Relaxed structures from a DFT study of an adlayer of Cp on Cu(111)

They can include metastable forms and reference structures, such as a clean host or a free molecule. Learned potentials proposed many of the starting structures, and made any amorphous part.

A slab (C5Cu100H5), relaxed in rev-vdW-DF2 with the first 50 atoms held:
110
Lattice="12.7551 0 0 -6.3776 11.0463 0 0 0 25" pbc="T T F"
Cu 1.275 0.736 6
Cu 3.826 0.736 6
Cu 6.378 0.736 6
Cu 8.929 0.736 6
Cu 11.48 0.736 6
Cu 0 2.946 6
Cu 2.551 2.946 6
Cu 5.102 2.946 6
Cu 7.653 2.946 6
Cu 10.204 2.946 6
Cu -1.276 5.155 6
Cu 1.275 5.155 6
Cu 3.826 5.155 6
Cu 6.378 5.155 6
Cu 8.929 5.155 6
Cu -2.551 7.364 6
Cu 0 7.364 6
Cu 2.551 7.364 6
Cu 5.102 7.364 6
Cu 7.653 7.364 6
Cu -3.827 9.573 6
Cu -1.276 9.573 6
Cu 1.275 9.573 6
Cu 3.826 9.573 6
Cu 6.378 9.573 6
Cu 0 0 8.083
Cu 2.551 0 8.083
Cu 5.102 0 8.083
Cu 7.653 0 8.083
Cu 10.204 0 8.083
Cu -1.276 2.209 8.083
Cu 1.276 2.209 8.083
Cu 3.826 2.209 8.083
Cu 6.378 2.209 8.083
Cu 8.929 2.209 8.083
Cu -2.551 4.418 8.083
Cu 0 4.418 8.083
Cu 2.551 4.418 8.083
Cu 5.102 4.418 8.083
Cu 7.653 4.418 8.083
Cu -3.827 6.628 8.083
Cu -1.276 6.628 8.083
Cu 1.275 6.628 8.083
Cu 3.826 6.628 8.083
Cu 6.378 6.628 8.083
Cu -5.102 8.837 8.083
Cu -2.551 8.837 8.083
Cu 0 8.837 8.083
Cu 2.551 8.837 8.083
Cu 5.102 8.837 8.083
Cu 2.547 1.479 10.141
Cu 5.093 1.481 10.142
Cu -1.279 3.68 10.142
Cu 1.277 3.683 10.137
Cu 3.821 3.685 10.148
Cu 6.367 3.685 10.142
Cu 8.925 3.679 10.145
Cu -2.555 5.895 10.149
Cu -0.002 5.893 10.143
Cu 2.55 5.889 10.137
Cu 5.094 5.891 10.141
Cu 7.647 5.893 10.148
Cu -3.828 8.102 10.15
Cu -1.28 8.102 10.149
Cu 1.276 8.105 10.144
Cu 6.369 8.106 10.144
Cu -5.111 10.315 10.144
Cu -2.555 10.314 10.148
Cu 0.001 10.314 10.146
Cu -0.023 1.466 10.172
Cu 7.661 1.468 10.164
Cu 10.2 1.455 10.201
Cu 3.821 8.122 10.168
Cu 2.564 10.322 10.201
Cu 5.08 10.323 10.198
Cu 1.302 0.746 12.194
Cu 3.816 0.743 12.214
Cu 6.328 0.746 12.193
Cu 0.017 2.982 12.187
Cu 2.548 2.954 12.212
Cu 5.088 2.954 12.214
Cu 7.621 2.984 12.193
Cu 10.2 2.992 12.188
Cu -1.279 5.17 12.209
Cu 1.269 5.158 12.209
Cu 3.818 5.153 12.212
Cu 6.367 5.16 12.214
Cu 8.92 5.169 12.214
Cu 2.527 7.331 12.187
Cu 5.109 7.336 12.194
Cu -2.558 7.369 12.214
Cu -0.015 7.36 12.21
Cu 7.652 7.363 12.214
Cu -3.825 9.575 12.214
Cu -1.292 9.574 12.214
Cu 1.235 9.556 12.193
Cu 6.405 9.559 12.187
Cu 8.858 0.779 12.288
Cu 11.521 0.771 12.314
Cu 3.82 9.514 12.302
C 9.183 0.691 14.441
C 11.413 0.055 14.461
C 10.536 1.174 14.463
C 4.227 9.904 14.45
C 2.861 10.306 14.456
H 2.009 9.648 14.63
H 12.474 0.085 14.705
H 8.31 1.282 14.72
H 10.828 2.206 14.655
H 4.59 8.912 14.714

A slab (C5Cu100H5), relaxed in rev-vdW-DF2 with the first 50 atoms held:
110
Lattice="12.7551 0 0 -6.3776 11.0463 0 0 0 25" pbc="T T F"
Cu 1.275 0.736 6
Cu 3.826 0.736 6
Cu 6.378 0.736 6
Cu 8.929 0.736 6
Cu 11.48 0.736 6
Cu 0 2.946 6
Cu 2.551 2.946 6
Cu 5.102 2.946 6
Cu 7.653 2.946 6
Cu 10.204 2.946 6
Cu -1.276 5.155 6
Cu 1.275 5.155 6
Cu 3.826 5.155 6
Cu 6.378 5.155 6
Cu 8.929 5.155 6
Cu -2.551 7.364 6
Cu 0 7.364 6
Cu 2.551 7.364 6
Cu 5.102 7.364 6
Cu 7.653 7.364 6
Cu -3.827 9.573 6
Cu -1.276 9.573 6
Cu 1.275 9.573 6
Cu 3.826 9.573 6
Cu 6.378 9.573 6
Cu 0 0 8.083
Cu 2.551 0 8.083
Cu 5.102 0 8.083
Cu 7.653 0 8.083
Cu 10.204 0 8.083
Cu -1.276 2.209 8.083
Cu 1.276 2.209 8.083
Cu 3.826 2.209 8.083
Cu 6.378 2.209 8.083
Cu 8.929 2.209 8.083
Cu -2.551 4.418 8.083
Cu 0 4.418 8.083
Cu 2.551 4.418 8.083
Cu 5.102 4.418 8.083
Cu 7.653 4.418 8.083
Cu -3.827 6.628 8.083
Cu -1.276 6.628 8.083
Cu 1.275 6.628 8.083
Cu 3.826 6.628 8.083
Cu 6.378 6.628 8.083
Cu -5.102 8.837 8.083
Cu -2.551 8.837 8.083
Cu 0 8.837 8.083
Cu 2.551 8.837 8.083
Cu 5.102 8.837 8.083
Cu 5.092 1.477 10.146
Cu 7.649 1.477 10.148
Cu 10.204 1.478 10.143
Cu 6.375 3.689 10.141
Cu 8.922 3.69 10.142
Cu -2.562 5.895 10.141
Cu -0.003 5.888 10.147
Cu 2.547 5.888 10.145
Cu 5.104 5.894 10.138
Cu 7.649 5.895 10.148
Cu -3.834 8.101 10.141
Cu -1.281 8.101 10.148
Cu 1.272 8.104 10.149
Cu 3.824 8.101 10.143
Cu 6.378 8.1 10.138
Cu -2.559 10.315 10.145
Cu -0.002 10.311 10.15
Cu 2.546 10.311 10.149
Cu 5.102 10.313 10.141
Cu 0.015 1.486 10.201
Cu 2.529 1.484 10.197
Cu -1.265 3.676 10.167
Cu 1.271 3.665 10.202
Cu 3.808 3.678 10.164
Cu -5.107 10.335 10.173
Cu 3.853 0.718 12.19
Cu 6.379 0.737 12.215
Cu 8.912 0.737 12.213
Cu 11.437 0.717 12.183
Cu 5.133 2.953 12.193
Cu 7.645 2.952 12.214
Cu 10.158 2.954 12.193
Cu -1.308 5.191 12.193
Cu 1.269 5.198 12.195
Cu 3.844 5.194 12.187
Cu 6.376 5.163 12.211
Cu 8.915 5.163 12.215
Cu -2.562 7.369 12.214
Cu -0.009 7.378 12.214
Cu 2.547 7.378 12.21
Cu 5.097 7.369 12.209
Cu 7.644 7.363 12.212
Cu -3.821 9.545 12.194
Cu 6.355 9.542 12.187
Cu -1.276 9.57 12.214
Cu 1.269 9.577 12.214
Cu 3.812 9.569 12.209
Cu 1.264 0.686 12.319
Cu -0.068 2.981 12.299
Cu 2.607 2.984 12.288
C 2.42 2.618 14.436
C 0.577 1.211 14.469
C 1.997 1.239 14.464
C 0.099 2.572 14.453
C 1.241 3.427 14.454
H 1.222 4.505 14.621
H -0.038 0.339 14.689
H 2.647 0.392 14.68
H -0.911 2.877 14.725
H 3.416 2.962 14.714

A slab (C5Cu100H5), relaxed in rev-vdW-DF2 with the first 50 atoms held:
110
Lattice="12.7551 0 0 -6.3776 11.0463 0 0 0 25" pbc="T T F"
Cu 1.275 0.736 6
Cu 3.826 0.736 6
Cu 6.378 0.736 6
Cu 8.929 0.736 6
Cu 11.48 0.736 6
Cu 0 2.946 6
Cu 2.551 2.946 6
Cu 5.102 2.946 6
Cu 7.653 2.946 6
Cu 10.204 2.946 6
Cu -1.276 5.155 6
Cu 1.275 5.155 6
Cu 3.826 5.155 6
Cu 6.378 5.155 6
Cu 8.929 5.155 6
Cu -2.551 7.364 6
Cu 0 7.364 6
Cu 2.551 7.364 6
Cu 5.102 7.364 6
Cu 7.653 7.364 6
Cu -3.827 9.573 6
Cu -1.276 9.573 6
Cu 1.275 9.573 6
Cu 3.826 9.573 6
Cu 6.378 9.573 6
Cu 0 0 8.083
Cu 2.551 0 8.083
Cu 5.102 0 8.083
Cu 7.653 0 8.083
Cu 10.204 0 8.083
Cu -1.276 2.209 8.083
Cu 1.276 2.209 8.083
Cu 3.826 2.209 8.083
Cu 6.378 2.209 8.083
Cu 8.929 2.209 8.083
Cu -2.551 4.418 8.083
Cu 0 4.418 8.083
Cu 2.551 4.418 8.083
Cu 5.102 4.418 8.083
Cu 7.653 4.418 8.083
Cu -3.827 6.628 8.083
Cu -1.276 6.628 8.083
Cu 1.275 6.628 8.083
Cu 3.826 6.628 8.083
Cu 6.378 6.628 8.083
Cu -5.102 8.837 8.083
Cu -2.551 8.837 8.083
Cu 0 8.837 8.083
Cu 2.551 8.837 8.083
Cu 5.102 8.837 8.083
Cu 5.093 1.478 10.144
Cu 7.65 1.477 10.148
Cu 10.205 1.477 10.147
Cu 6.373 3.688 10.141
Cu 8.92 3.69 10.142
Cu -2.562 5.894 10.142
Cu -0.004 5.888 10.145
Cu 2.548 5.89 10.142
Cu 5.103 5.892 10.137
Cu 7.648 5.894 10.148
Cu -3.834 8.1 10.141
Cu -1.281 8.102 10.148
Cu 1.272 8.104 10.149
Cu 3.825 8.102 10.143
Cu 6.377 8.098 10.137
Cu -2.56 10.316 10.145
Cu -0.002 10.311 10.15
Cu 2.546 10.312 10.149
Cu 5.102 10.315 10.145
Cu 0.013 1.485 10.201
Cu 2.53 1.486 10.198
Cu -1.267 3.677 10.164
Cu 1.272 3.664 10.201
Cu 3.803 3.674 10.172
Cu -5.108 10.33 10.167
Cu 3.855 0.722 12.188
Cu 6.379 0.739 12.214
Cu 8.912 0.737 12.214
Cu 11.44 0.719 12.194
Cu 5.129 2.955 12.194
Cu 7.642 2.953 12.214
Cu 10.155 2.955 12.193
Cu -1.307 5.192 12.193
Cu 1.272 5.201 12.187
Cu 3.843 5.191 12.187
Cu 6.374 5.163 12.212
Cu 8.914 5.163 12.215
Cu -2.562 7.369 12.214
Cu -0.009 7.378 12.213
Cu 2.548 7.379 12.209
Cu 5.096 7.367 12.209
Cu 7.644 7.362 12.211
Cu -3.819 9.545 12.194
Cu 6.353 9.539 12.187
Cu -1.276 9.572 12.214
Cu 1.269 9.578 12.214
Cu 3.812 9.569 12.21
Cu 1.27 0.675 12.298
Cu -0.07 2.989 12.29
Cu 2.59 2.98 12.316
C 1.63 1.049 14.447
C 0.282 2.937 14.444
C 0.28 1.507 14.455
C 2.485 2.212 14.463
C 1.656 3.366 14.465
H 12.158 0.882 14.627
H 1.951 0.043 14.715
H 3.548 2.199 14.7
H -0.565 3.563 14.721
H 1.989 4.384 14.664

A slab (C10Cu100H10), relaxed in rev-vdW-DF2 with the first 50 atoms held:
120
Lattice="12.7551 0 0 -6.3776 11.0463 0 0 0 25" pbc="T T F"
Cu 1.275 0.736 6
Cu 3.826 0.736 6
Cu 6.378 0.736 6
Cu 8.929 0.736 6
Cu 11.48 0.736 6
Cu 0 2.946 6
Cu 2.551 2.946 6
Cu 5.102 2.946 6
Cu 7.653 2.946 6
Cu 10.204 2.946 6
Cu -1.276 5.155 6
Cu 1.275 5.155 6
Cu 3.826 5.155 6
Cu 6.378 5.155 6
Cu 8.929 5.155 6
Cu -2.551 7.364 6
Cu 0 7.364 6
Cu 2.551 7.364 6
Cu 5.102 7.364 6
Cu 7.653 7.364 6
Cu -3.827 9.573 6
Cu -1.276 9.573 6
Cu 1.275 9.573 6
Cu 3.826 9.573 6
Cu 6.378 9.573 6
Cu 0 0 8.083
Cu 2.551 0 8.083
Cu 5.102 0 8.083
Cu 7.653 0 8.083
Cu 10.204 0 8.083
Cu -1.276 2.209 8.083
Cu 1.276 2.209 8.083
Cu 3.826 2.209 8.083
Cu 6.378 2.209 8.083
Cu 8.929 2.209 8.083
Cu -2.551 4.418 8.083
Cu 0 4.418 8.083
Cu 2.551 4.418 8.083
Cu 5.102 4.418 8.083
Cu 7.653 4.418 8.083
Cu -3.827 6.628 8.083
Cu -1.276 6.628 8.083
Cu 1.275 6.628 8.083
Cu 3.826 6.628 8.083
Cu 6.378 6.628 8.083
Cu -5.102 8.837 8.083
Cu -2.551 8.837 8.083
Cu 0 8.837 8.083
Cu 2.551 8.837 8.083
Cu 5.102 8.837 8.083
Cu -0.003 1.481 10.136
Cu 2.546 1.477 10.13
Cu -1.287 3.683 10.142
Cu 1.272 3.691 10.141
Cu -2.55 5.896 10.138
Cu 0.001 5.895 10.14
Cu 7.645 5.902 10.133
Cu -3.831 8.109 10.139
Cu -1.281 8.107 10.131
Cu -5.103 10.314 10.138
Cu -2.562 10.313 10.138
Cu 5.101 10.31 10.134
Cu 5.108 1.463 10.156
Cu 7.644 1.475 10.235
Cu 10.182 1.468 10.168
Cu 3.821 3.703 10.161
Cu 6.379 3.681 10.154
Cu 8.91 3.676 10.163
Cu 2.557 5.903 10.199
Cu 5.072 5.907 10.185
Cu 1.281 8.1 10.153
Cu 3.817 8.08 10.19
Cu 6.352 8.096 10.171
Cu -0.016 10.336 10.154
Cu 2.546 10.327 10.157
Cu 1.266 0.743 12.211
Cu 3.778 0.726 12.188
Cu 11.508 0.743 12.19
Cu -0.013 2.947 12.21
Cu 2.518 2.919 12.186
Cu 5.079 2.93 12.163
Cu 10.218 2.968 12.191
Cu 1.231 5.14 12.194
Cu -1.289 5.164 12.211
Cu 6.392 5.186 12.158
Cu 8.939 5.2 12.187
Cu -2.562 7.374 12.211
Cu -0.05 7.369 12.186
Cu 7.678 7.387 12.193
Cu -3.84 9.58 12.215
Cu -1.321 9.557 12.187
Cu 1.236 9.583 12.155
Cu 3.85 9.594 12.162
Cu 6.399 9.608 12.193
Cu 6.317 0.713 12.318
Cu 8.964 0.718 12.309
Cu 7.647 3.016 12.289
Cu 3.814 5.105 12.299
Cu 2.482 7.403 12.288
Cu 5.141 7.401 12.312
C 7.048 0.405 14.497
C 8.476 0.612 14.478
C 6.418 1.677 14.493
C 8.707 2.019 14.475
C 7.443 2.689 14.458
C 4.242 5.485 14.471
C 2.874 5.88 14.473
C 5.045 6.685 14.484
C 2.812 7.311 14.458
C 4.163 7.799 14.483
H 9.672 2.501 14.636
H 2.024 5.216 14.636
H 5.361 1.854 14.69
H 7.295 3.735 14.724
H 4.606 4.49 14.722
H 6.109 6.724 14.713
H 1.931 7.894 14.726
H 4.459 8.832 14.662
H 0.177 10.504 14.712
H 2.84 10.905 14.741

A slab (C10Cu100H10), relaxed in rev-vdW-DF2 with the first 50 atoms held:
120
Lattice="12.7551 0 0 -6.3776 11.0463 0 0 0 25" pbc="T T F"
Cu 1.275 0.736 6
Cu 3.826 0.736 6
Cu 6.378 0.736 6
Cu 8.929 0.736 6
Cu 11.48 0.736 6
Cu 0 2.946 6
Cu 2.551 2.946 6
Cu 5.102 2.946 6
Cu 7.653 2.946 6
Cu 10.204 2.946 6
Cu -1.276 5.155 6
Cu 1.275 5.155 6
Cu 3.826 5.155 6
Cu 6.378 5.155 6
Cu 8.929 5.155 6
Cu -2.551 7.364 6
Cu 0 7.364 6
Cu 2.551 7.364 6
Cu 5.102 7.364 6
Cu 7.653 7.364 6
Cu -3.827 9.573 6
Cu -1.276 9.573 6
Cu 1.275 9.573 6
Cu 3.826 9.573 6
Cu 6.378 9.573 6
Cu 0 0 8.083
Cu 2.551 0 8.083
Cu 5.102 0 8.083
Cu 7.653 0 8.083
Cu 10.204 0 8.083
Cu -1.276 2.209 8.083
Cu 1.276 2.209 8.083
Cu 3.826 2.209 8.083
Cu 6.378 2.209 8.083
Cu 8.929 2.209 8.083
Cu -2.551 4.418 8.083
Cu 0 4.418 8.083
Cu 2.551 4.418 8.083
Cu 5.102 4.418 8.083
Cu 7.653 4.418 8.083
Cu -3.827 6.628 8.083
Cu -1.276 6.628 8.083
Cu 1.275 6.628 8.083
Cu 3.826 6.628 8.083
Cu 6.378 6.628 8.083
Cu -5.102 8.837 8.083
Cu -2.551 8.837 8.083
Cu 0 8.837 8.083
Cu 2.551 8.837 8.083
Cu 5.102 8.837 8.083
Cu 2.541 1.482 10.131
Cu 5.091 1.485 10.13
Cu -1.281 3.686 10.134
Cu 1.271 3.683 10.13
Cu 3.819 3.686 10.147
Cu 6.366 3.686 10.139
Cu 8.925 3.678 10.132
Cu 2.55 5.889 10.129
Cu 5.092 5.892 10.14
Cu 7.641 5.894 10.138
Cu 6.364 8.113 10.14
Cu -5.109 10.312 10.145
Cu -0.02 10.311 10.149
Cu -0.022 1.467 10.16
Cu 7.672 1.465 10.162
Cu 10.199 1.453 10.195
Cu -2.558 5.913 10.158
Cu -0.003 5.918 10.164
Cu -3.816 8.096 10.166
Cu -1.282 8.106 10.238
Cu 1.257 8.093 10.158
Cu 3.821 8.125 10.156
Cu -2.544 10.308 10.165
Cu 2.561 10.324 10.186
Cu 5.08 10.326 10.196
Cu 1.251 9.574 12.144
Cu 1.299 0.753 12.191
Cu 3.806 0.789 12.191
Cu 6.342 0.793 12.165
Cu 0.013 2.979 12.182
Cu 2.544 2.959 12.212
Cu 5.085 2.967 12.216
Cu 7.619 2.979 12.188
Cu 10.189 2.983 12.177
Cu -1.284 5.14 12.176
Cu 1.293 5.139 12.188
Cu 8.886 5.141 12.185
Cu 3.821 5.152 12.216
Cu 6.356 5.157 12.214
Cu 2.557 7.322 12.166
Cu 5.101 7.337 12.194
Cu 7.61 7.354 12.193
Cu -3.85 9.59 12.198
Cu 6.39 9.564 12.197
Cu 8.874 0.77 12.317
Cu 11.528 0.784 12.289
Cu -2.613 7.327 12.295
Cu 0.022 7.339 12.327
Cu 3.809 9.515 12.288
Cu -1.288 9.653 12.293
C 11.139 0.831 14.463
C 9.734 1.149 14.478
C -0.788 7.029 14.486
C -2.202 7.314 14.469
C -0.089 8.265 14.482
C -2.354 8.732 14.486
C -1.06 9.332 14.462
C 3.572 9.887 14.454
C 4.88 10.456 14.478
C 2.626 10.978 14.472
H -3.293 9.265 14.64
H 5.805 9.899 14.632
H -0.819 1.529 14.715
H 9.317 2.135 14.678
H -0.351 6.054 14.698
H -2.982 6.598 14.726
H 0.972 8.384 14.698
H 3.345 8.855 14.719
H -0.857 10.371 14.724
H 1.564 10.883 14.692

A slab (C10Cu100H10), relaxed in rev-vdW-DF2 with the first 50 atoms held:
120
Lattice="12.7551 0 0 -6.3776 11.0463 0 0 0 25" pbc="T T F"
Cu 1.275 0.736 6
Cu 3.826 0.736 6
Cu 6.378 0.736 6
Cu 8.929 0.736 6
Cu 11.48 0.736 6
Cu 0 2.946 6
Cu 2.551 2.946 6
Cu 5.102 2.946 6
Cu 7.653 2.946 6
Cu 10.204 2.946 6
Cu -1.276 5.155 6
Cu 1.275 5.155 6
Cu 3.826 5.155 6
Cu 6.378 5.155 6
Cu 8.929 5.155 6
Cu -2.551 7.364 6
Cu 0 7.364 6
Cu 2.551 7.364 6
Cu 5.102 7.364 6
Cu 7.653 7.364 6
Cu -3.827 9.573 6
Cu -1.276 9.573 6
Cu 1.275 9.573 6
Cu 3.826 9.573 6
Cu 6.378 9.573 6
Cu 0 0 8.083
Cu 2.551 0 8.083
Cu 5.102 0 8.083
Cu 7.653 0 8.083
Cu 10.204 0 8.083
Cu -1.276 2.209 8.083
Cu 1.276 2.209 8.083
Cu 3.826 2.209 8.083
Cu 6.378 2.209 8.083
Cu 8.929 2.209 8.083
Cu -2.551 4.418 8.083
Cu 0 4.418 8.083
Cu 2.551 4.418 8.083
Cu 5.102 4.418 8.083
Cu 7.653 4.418 8.083
Cu -3.827 6.628 8.083
Cu -1.276 6.628 8.083
Cu 1.275 6.628 8.083
Cu 3.826 6.628 8.083
Cu 6.378 6.628 8.083
Cu -5.102 8.837 8.083
Cu -2.551 8.837 8.083
Cu 0 8.837 8.083
Cu 2.551 8.837 8.083
Cu 5.102 8.837 8.083
Cu 5.091 1.478 10.14
Cu 7.649 1.474 10.135
Cu 10.197 1.475 10.131
Cu 6.377 3.693 10.136
Cu -0.009 5.894 10.135
Cu 2.547 5.893 10.138
Cu 5.105 5.896 10.134
Cu 1.271 8.11 10.138
Cu 3.817 8.109 10.134
Cu -2.559 10.316 10.137
Cu 0.001 10.312 10.136
Cu 2.542 10.313 10.145
Cu 5.092 10.316 10.13
Cu 0.008 1.486 10.197
Cu 2.528 1.487 10.197
Cu -1.267 3.677 10.168
Cu 1.27 3.663 10.201
Cu 3.805 3.677 10.163
Cu 8.919 3.706 10.154
Cu -2.578 5.905 10.183
Cu 7.663 5.905 10.199
Cu -3.835 8.076 10.186
Cu -1.302 8.094 10.169
Cu 6.389 8.09 10.153
Cu -5.11 10.324 10.155
Cu 3.85 0.736 12.195
Cu 6.377 0.739 12.211
Cu 8.905 0.734 12.211
Cu 11.426 0.721 12.182
Cu 5.123 2.95 12.19
Cu 7.628 2.919 12.188
Cu 10.174 2.922 12.173
Cu 6.34 5.147 12.19
Cu -1.269 5.172 12.166
Cu 1.274 5.202 12.182
Cu 3.828 5.193 12.187
Cu 0.022 7.387 12.194
Cu 2.54 7.384 12.211
Cu 5.052 7.377 12.188
Cu -3.815 9.581 12.156
Cu -1.256 9.604 12.189
Cu 1.268 9.584 12.213
Cu 3.799 9.577 12.211
Cu 6.318 9.574 12.162
Cu 1.255 0.679 12.287
Cu -0.044 2.967 12.328
Cu 2.598 2.993 12.296
Cu 8.917 5.099 12.285
Cu -2.516 7.398 12.315
Cu 7.584 7.401 12.3
C 1.09 0.993 14.458
C 2.372 1.623 14.477
C 0.096 2.035 14.495
C 2.185 3.035 14.472
C 0.766 3.285 14.501
C 9.064 5.46 14.453
C 7.807 6.144 14.471
C -2.657 6.461 14.486
C 8.053 7.547 14.472
C -3.274 7.739 14.488
H 3.326 1.113 14.626
H 6.836 5.673 14.628
H -0.964 1.878 14.694
H 2.95 3.77 14.722
H 0.31 4.251 14.713
H 9.204 4.413 14.72
H -1.603 6.27 14.681
H 7.315 8.309 14.721
H -2.77 8.682 14.7
H -5.477 10.998 14.719

A slab (C10Cu100H10), relaxed in rev-vdW-DF2 with the first 50 atoms held:
120
Lattice="12.7551 0 0 -6.3776 11.0463 0 0 0 25" pbc="T T F"
Cu 1.275 0.736 6
Cu 3.826 0.736 6
Cu 6.378 0.736 6
Cu 8.929 0.736 6
Cu 11.48 0.736 6
Cu 0 2.946 6
Cu 2.551 2.946 6
Cu 5.102 2.946 6
Cu 7.653 2.946 6
Cu 10.204 2.946 6
Cu -1.276 5.155 6
Cu 1.275 5.155 6
Cu 3.826 5.155 6
Cu 6.378 5.155 6
Cu 8.929 5.155 6
Cu -2.551 7.364 6
Cu 0 7.364 6
Cu 2.551 7.364 6
Cu 5.102 7.364 6
Cu 7.653 7.364 6
Cu -3.827 9.573 6
Cu -1.276 9.573 6
Cu 1.275 9.573 6
Cu 3.826 9.573 6
Cu 6.378 9.573 6
Cu 0 0 8.083
Cu 2.551 0 8.083
Cu 5.102 0 8.083
Cu 7.653 0 8.083
Cu 10.204 0 8.083
Cu -1.276 2.209 8.083
Cu 1.276 2.209 8.083
Cu 3.826 2.209 8.083
Cu 6.378 2.209 8.083
Cu 8.929 2.209 8.083
Cu -2.551 4.418 8.083
Cu 0 4.418 8.083
Cu 2.551 4.418 8.083
Cu 5.102 4.418 8.083
Cu 7.653 4.418 8.083
Cu -3.827 6.628 8.083
Cu -1.276 6.628 8.083
Cu 1.275 6.628 8.083
Cu 3.826 6.628 8.083
Cu 6.378 6.628 8.083
Cu -5.102 8.837 8.083
Cu -2.551 8.837 8.083
Cu 0 8.837 8.083
Cu 2.551 8.837 8.083
Cu 5.102 8.837 8.083
Cu 5.093 1.476 10.134
Cu 7.65 1.475 10.137
Cu 10.207 1.476 10.134
Cu 6.373 3.692 10.138
Cu 8.92 3.691 10.134
Cu -2.561 5.899 10.133
Cu 2.543 5.896 10.136
Cu 5.104 5.893 10.136
Cu 7.644 5.895 10.145
Cu -3.832 8.103 10.133
Cu 3.818 8.106 10.137
Cu 6.375 8.102 10.135
Cu 5.099 10.319 10.135
Cu 0.009 1.486 10.199
Cu 2.521 1.487 10.184
Cu -1.267 3.672 10.15
Cu 1.267 3.66 10.186
Cu 3.8 3.676 10.168
Cu -0.008 5.905 10.156
Cu -1.267 8.113 10.199
Cu 1.253 8.116 10.195
Cu -5.115 10.337 10.156
Cu -2.547 10.306 10.161
Cu -0.004 10.291 10.201
Cu 2.525 10.303 10.17
Cu 11.441 0.726 12.191
Cu 3.831 0.757 12.161
Cu 6.379 0.784 12.18
Cu 8.93 0.77 12.189
Cu 5.126 2.968 12.193
Cu 7.644 2.965 12.211
Cu 10.155 2.956 12.188
Cu -1.333 5.156 12.164
Cu 1.289 5.164 12.161
Cu 3.848 5.187 12.189
Cu 6.372 5.165 12.213
Cu 8.903 5.158 12.212
Cu -2.601 7.35 12.189
Cu 2.58 7.363 12.185
Cu 5.103 7.367 12.21
Cu 7.631 7.361 12.211
Cu -3.863 9.549 12.17
Cu 6.351 9.546 12.187
Cu 3.843 9.576 12.191
Cu 1.262 0.685 12.297
Cu -0.07 2.983 12.288
Cu 2.589 2.981 12.312
Cu -0.011 7.306 12.286
Cu -1.332 9.605 12.307
Cu 1.309 9.611 12.318
C 0.137 7.63 14.45
C 1.658 1.066 14.47
C 0.3 1.494 14.474
C 2.488 2.246 14.483
C 0.271 2.924 14.46
C 1.633 3.38 14.483
C -1.11 8.334 14.481
C 1.187 8.614 14.482
C -0.841 9.731 14.483
C 0.591 9.902 14.49
H 12.189 0.85 14.633
H -2.086 7.874 14.638
H 1.997 0.061 14.718
H 3.553 2.262 14.709
H -0.596 3.53 14.72
H 1.953 4.407 14.665
H 0.262 6.582 14.723
H 2.24 8.402 14.669
H -1.56 10.508 14.738
H 1.104 10.838 14.704
